Relaxed structures: P-3m1 TiTe2(0001) on P-3m1 BaMg2Sb2(0001)

7 cells of TiTe2(0001) on 4 of BaMg2Sb2(0001), with [1-540] along [11-20]; the film is strained by −4.5% and −4.5% in the plane and +5.4% along its normal. The learned potential PET-MAD placed the film on the substrate, for up to three pairs of terminations. DFT then relaxed up to 6 Å on each side of the interface, with the rest of the substrate held and the rest of the film rigid, and the same atoms of each slab alone.

The interface (12 Ba, 24 Mg, 24 Sb, 28 Te and 14 Ti atoms), relaxed in r2SCAN+rVV10:
102
Lattice="9.5518 0 0 -4.7759 8.2721 0 0 0 50.4" pbc="T T F"
Mg 2.383 1.381 7.484
Mg 7.159 1.381 7.484
Mg -0.004 5.517 7.484
Mg 4.771 5.517 7.484
Sb -0.002 2.758 8.018
Sb 4.774 2.758 8.018
Sb -2.39 6.894 8.018
Sb 2.386 6.894 8.018
Ba 0.001 0.003 10.322
Ba 4.777 0.003 10.322
Ba -2.387 4.139 10.322
Ba 2.389 4.139 10.322
Sb 2.388 1.379 12.505
Sb 7.164 1.379 12.505
Sb 0 5.515 12.505
Sb 4.776 5.515 12.505
Mg 0 2.757 13.382
Mg 4.776 2.757 13.382
Mg -2.388 6.893 13.382
Mg 2.388 6.893 13.382
Mg 2.388 1.379 15.4
Mg 7.164 1.379 15.4
Mg 0 5.515 15.4
Mg 4.776 5.515 15.4
Sb 0 2.757 16.278
Sb 4.776 2.757 16.278
Sb -2.388 6.893 16.278
Sb 2.388 6.893 16.278
Ba 0 0 18.466
Ba 4.776 0 18.466
Ba -2.388 4.136 18.466
Ba 2.388 4.136 18.466
Sb 2.388 1.379 20.654
Sb 7.164 1.379 20.654
Sb 0 5.515 20.654
Sb 4.776 5.515 20.654
Mg 0 2.757 21.531
Mg 4.776 2.757 21.531
Mg -2.388 6.893 21.531
Mg 2.388 6.893 21.531
Mg 2.388 1.379 23.549
Mg 7.164 1.379 23.549
Mg 0 5.515 23.549
Mg 4.776 5.515 23.549
Sb 0 2.757 24.427
Sb 4.776 2.757 24.427
Sb -2.388 6.893 24.427
Sb 2.388 6.893 24.427
Ba -2.375 4.126 26.631
Ba 2.393 4.147 26.631
Ba -4.775 8.269 26.62
Ba -0.01 8.265 26.632
Sb 2.38 1.403 28.806
Sb 7.141 1.362 28.809
Sb 4.805 5.508 28.807
Sb 0.005 5.513 28.929
Mg -0.032 2.702 29.584
Mg 4.769 2.76 29.601
Mg -2.408 6.943 29.589
Mg 2.456 6.89 29.591
Te 2.854 3.127 32.449
Te 5.556 0.761 32.459
Te -0.564 1.956 32.452
Te 6.261 4.286 32.452
Te 0.109 5.486 32.524
Te 3.504 6.656 32.452
Te -2.6 7.825 32.46
Ti 3.527 1.155 34.24
Ti 6.93 2.324 34.24
Ti 4.22 4.689 34.238
Ti -4.67 8.233 34.197
Ti 0.815 3.529 34.253
Ti -1.921 5.843 34.258
Ti 1.452 7.057 34.258
Te 7.631 0.366 35.998
Te 1.473 1.532 35.993
Te 4.894 2.723 36.015
Te -1.245 3.889 36.03
Te 2.18 5.093 36.024
Te 5.568 6.278 35.996
Te -0.578 7.455 36.029
Te 5.604 0.726 39.359
Te -0.537 1.908 39.359
Te 2.875 3.089 39.359
Te 6.286 4.271 39.359
Te 0.146 5.453 39.359
Te 3.557 6.635 39.359
Te -2.583 7.816 39.359
Ti 3.556 1.113 41.139
Ti 6.967 2.294 41.139
Ti 0.827 3.476 41.139
Ti 4.238 4.658 41.139
Ti -1.902 5.84 41.139
Ti 1.509 7.021 41.139
Ti -4.631 8.203 41.139
Te 7.65 0.332 42.926
Te 1.51 1.514 42.926
Te 4.921 2.696 42.926
Te -1.219 3.877 42.926
Te 2.192 5.059 42.926
Te 5.603 6.241 42.926
Te -0.537 7.422 42.926

The strained slab of P-3m1 TiTe2(0001) alone (28 Te and 14 Ti atoms), relaxed in r2SCAN+rVV10:
42
Lattice="9.5518 0 0 -4.7759 8.2721 0 0 0 24" pbc="T T F"
Te 5.578 0.757 6.769
Te -0.562 1.939 6.769
Te 2.849 3.121 6.769
Te 6.261 4.303 6.769
Te 0.12 5.485 6.769
Te 3.532 6.667 6.769
Te -2.609 7.848 6.769
Ti 3.536 1.15 8.555
Ti 6.946 2.333 8.554
Ti 0.804 3.514 8.555
Ti 4.215 4.695 8.555
Ti -1.923 5.878 8.555
Ti 1.489 7.059 8.555
Ti -4.653 8.241 8.555
Te 7.627 0.364 10.322
Te 1.487 1.546 10.322
Te 4.899 2.728 10.322
Te -1.242 3.909 10.322
Te 2.169 5.091 10.322
Te 5.581 6.273 10.322
Te -0.56 7.454 10.322
Te 5.589 0.755 13.662
Te -0.552 1.937 13.662
Te 2.86 3.118 13.662
Te 6.271 4.3 13.662
Te 0.131 5.482 13.662
Te 3.542 6.663 13.662
Te -2.598 7.845 13.662
Ti 3.541 1.141 15.443
Ti 6.952 2.323 15.443
Ti 0.812 3.505 15.443
Ti 4.223 4.687 15.443
Ti -1.917 5.868 15.443
Ti 1.494 7.05 15.443
Ti -4.646 8.232 15.443
Te 7.635 0.361 17.229
Te 1.494 1.543 17.229
Te 4.906 2.724 17.229
Te -1.234 3.906 17.229
Te 2.177 5.088 17.229
Te 5.588 6.269 17.229
Te -0.552 7.451 17.229
